Relaxed surfaces of Co2Mn7N9 (C2/m)

Miller indices refer to the conventional cell with roughly a = 9.7 Å, b = 2.9 Å, c = 12.4 Å, beta = 115.2°. A slab's termination, or an adsorbate's site, needn't be the most stable one. Unless it was free, the lattice is the bulk crystal's, which may come from another functional.

A (310) slab (12 Co, 42 Mn and 54 N atoms), relaxed in r2SCAN:
108
Lattice="6.5533 0 0 -2.6182 11.8252 0 0 0 24.575" pbc="T T F"
N 4.584 0.651 7.204
Mn 2.659 1.343 7.188
N 0.671 1.975 7.21
Co 5.223 2.62 7.181
N 3.271 3.276 7.241
Mn 1.274 3.913 7.197
N -0.673 4.587 7.214
Mn 3.927 5.194 7.187
N 1.961 5.889 7.189
Mn -0.014 6.609 7.179
N 4.588 7.247 7.205
Mn 2.675 7.924 7.19
N 0.679 8.554 7.213
Co -1.324 9.21 7.184
N 3.285 9.861 7.241
Mn 1.288 10.499 7.197
N -0.665 11.158 7.219
Mn 3.93 11.811 7.193
Mn 4.579 0.654 9.212
Mn 0.683 2.001 9.209
N 5.263 2.65 9.246
Co 3.269 3.278 9.213
Mn -0.706 4.568 9.214
Mn 1.957 5.856 9.203
Mn 4.581 7.277 9.203
Mn 0.7 8.578 9.216
Co 3.268 9.867 9.209
Mn -0.691 11.143 9.214
N 2.624 1.322 9.262
N 1.28 3.926 9.289
N 3.907 5.225 9.256
N -0.006 6.559 9.255
N 2.63 7.924 9.259
N -1.285 9.22 9.25
N 1.3 10.499 9.289
N 3.914 11.812 9.259
N 3.289 3.295 11.246
N 1.956 5.902 11.246
N 4.572 0.664 11.257
Mn 2.613 1.318 11.265
N 0.655 1.971 11.258
Mn 5.267 2.659 11.257
Co 1.306 3.939 11.275
N -0.698 4.592 11.27
Mn 3.879 5.227 11.262
Mn -0.006 6.522 11.264
N 4.578 7.232 11.254
Mn 2.614 7.939 11.265
N 0.654 8.563 11.262
Mn -1.274 9.237 11.262
N 3.308 9.865 11.255
Co 1.305 10.526 11.269
N -0.683 11.167 11.275
Mn 3.895 11.804 11.27
Mn 4.543 0.635 13.319
N 2.602 1.323 13.318
Mn 0.643 1.976 13.31
N 5.238 2.63 13.318
Mn 3.296 3.315 13.306
N 1.322 3.953 13.3
Co -0.667 4.594 13.306
N 3.884 5.254 13.32
Mn 1.912 5.883 13.313
N -0.016 6.556 13.313
Mn 4.578 7.18 13.31
N 2.614 7.888 13.321
Mn 0.644 8.597 13.311
N -1.317 9.218 13.329
Mn 3.312 9.892 13.313
N 1.336 10.528 13.306
Co -0.668 11.18 13.3
N 3.902 11.824 13.329
N 4.547 0.644 15.33
N 0.633 1.972 15.313
N 3.277 3.308 15.316
N -0.661 4.62 15.286
N 1.923 5.9 15.325
N 4.561 7.195 15.316
N 0.644 8.56 15.32
N 3.285 9.894 15.319
N -0.642 11.193 15.286
Co 6.541 0.016 15.362
Mn 2.573 1.293 15.366
Mn 5.231 2.64 15.363
Mn 1.329 3.976 15.361
Co 3.923 5.252 15.366
Mn -0.062 6.541 15.359
Mn 2.61 7.842 15.372
Mn -1.319 9.263 15.372
Mn 1.345 10.551 15.361
N 6.539 0.018 17.334
N 3.907 5.259 17.334
Co 4.587 0.674 17.394
N 2.585 1.319 17.365
Mn 0.597 1.952 17.387
N 5.225 2.643 17.371
Mn 3.262 3.308 17.382
N 1.303 3.961 17.356
Mn -0.65 4.621 17.379
Co 1.962 5.909 17.391
N -0.041 6.565 17.362
Mn 4.516 7.196 17.385
N 2.603 7.872 17.37
Mn 0.652 8.51 17.396
N -1.323 9.23 17.386
Mn 3.265 9.926 17.388
N 1.311 10.532 17.361
Mn -0.636 11.206 17.378
